Relaxed surfaces of ZnAl2Se4 (I-4)

Miller indices refer to the conventional cell with roughly a = 5.5 Å, c = 10.8 Å. A slab's termination, or an adsorbate's site, needn't be the most stable one. Unless it was free, the lattice is the bulk crystal's, which may come from another functional.

A (100) slab (8 Al, 16 Se and 4 Zn atoms), relaxed in r2SCAN+rVV10:
28
Lattice="5.4795 0 0 0 10.7275 0 0 0 25.0898" pbc="T T F"
Se 4.031 1.231 6.715
Se 1.407 4.106 6.834
Al 2.776 2.613 8.057
Zn 5.144 0.44 8.566
Al 0.374 4.926 8.676
Se 4.075 3.903 9.748
Se 1.403 6.817 9.654
Se 4.033 9.294 9.706
Se 1.427 1.48 9.788
Al 2.713 10.715 11.12
Zn 2.773 5.404 11.169
Al 5.465 8.052 11.163
Se 4.13 1.426 12.439
Se 1.298 3.955 12.514
Se 1.442 9.318 12.575
Se 4.09 6.79 12.651
Zn 5.447 0.04 13.92
Al 2.754 2.689 13.927
Al 0.026 5.352 13.97
Se 1.313 6.844 15.302
Se 4.144 9.267 15.341
Se 1.337 1.454 15.436
Se 4.187 3.931 15.383
Al 2.366 10.289 16.414
Zn 3.075 5.804 16.524
Al 5.443 7.977 17.033
Se 1.333 9.47 18.256
Se 4.188 6.594 18.375

A (102) slab (12 Al, 24 Se and 6 Zn atoms), relaxed in r2SCAN+rVV10 with the first 14 atoms held:
42
Lattice="5.4795 0 0 0 15.3356 0 0 0 23.7521" pbc="T T F"
Se 4.014 5.545 10.803
Al 0 3.67 10.897
Zn 0 7.504 10.897
Se 4.145 9.557 10.899
Se 4.205 13.162 10.853
Al 0 15.172 10.897
Se 4.074 1.753 11.033
Se 1.275 11.255 12.72
Se 1.465 3.536 12.769
Al 2.74 5.546 12.813
Al 2.74 9.38 12.813
Zn 2.74 13.214 12.813
Se 1.405 15.267 12.816
Se 1.334 7.462 12.949
Se 4.482 5.679 6.231
Se 3.937 1.891 6.756
Se 3.936 13.387 6.821
Se 4.046 9.443 6.931
Al 5.096 3.716 7.365
Al 5.25 7.478 7.386
Zn 5.177 11.6 7.527
Zn 2.835 1.726 8.856
Se 1.52 7.396 8.935
Al 2.828 13.387 8.857
Se 1.259 15.198 8.855
Se 1.362 3.851 8.958
Al 2.729 9.485 8.967
Se 1.396 11.405 9.156
Se 4.122 1.632 14.608
Zn 5.473 3.622 14.735
Se 4.19 5.688 14.74
Se 4.176 9.229 14.698
Al 0.051 14.949 14.787
Al 0.065 11.25 14.855
Se 4.029 13.139 14.901
Al 2.383 1.593 16.131
Al 2.514 5.65 16.391
Zn 2.389 9.327 16.361
Se 1.358 3.611 16.848
Se 1.317 15.045 16.787
Se 1.19 11.249 16.857
Se 1.711 7.368 17.55

A (100) slab (12 Al, 24 Se and 6 Zn atoms), relaxed in r2SCAN+rVV10 with the first 18 atoms held:
42
Lattice="5.4795 0 0 0 10.7275 0 0 0 30.5694" pbc="T T F"
Se 4.145 1.437 12.45
Se 1.275 3.926 12.509
Se 4.074 6.801 12.64
Se 1.465 9.29 12.581
Zn 0 0 13.915
Al 2.74 2.682 13.915
Al 0 5.364 13.915
Se 1.405 6.801 15.189
Se 4.014 9.29 15.249
Se 4.205 3.926 15.32
Se 1.334 1.437 15.38
Al 2.74 0 16.655
Zn 2.74 5.364 16.655
Al 0 8.046 16.655
Se 4.145 1.437 17.929
Se 1.275 3.926 17.989
Se 4.074 6.801 18.12
Se 1.465 9.29 18.06
Se 4.028 1.225 6.72
Se 1.409 4.1 6.838
Al 2.774 2.606 8.065
Zn 5.148 0.439 8.569
Al 0.369 4.921 8.675
Se 1.402 6.809 9.651
Se 4.034 9.298 9.711
Se 1.428 1.471 9.795
Se 4.075 3.898 9.752
Al 2.729 10.724 11.138
Zn 2.756 5.382 11.172
Al 5.473 8.056 11.154
Zn 5.464 0.019 19.397
Al 2.747 2.693 19.415
Al 0.01 5.36 19.432
Se 1.312 6.835 20.774
Se 4.144 9.262 20.818
Se 1.337 1.445 20.918
Se 4.185 3.934 20.859
Al 2.371 10.285 21.894
Zn 3.071 5.803 22.001
Al 5.446 7.97 22.504
Se 1.33 9.464 23.731
Se 4.192 6.589 23.849
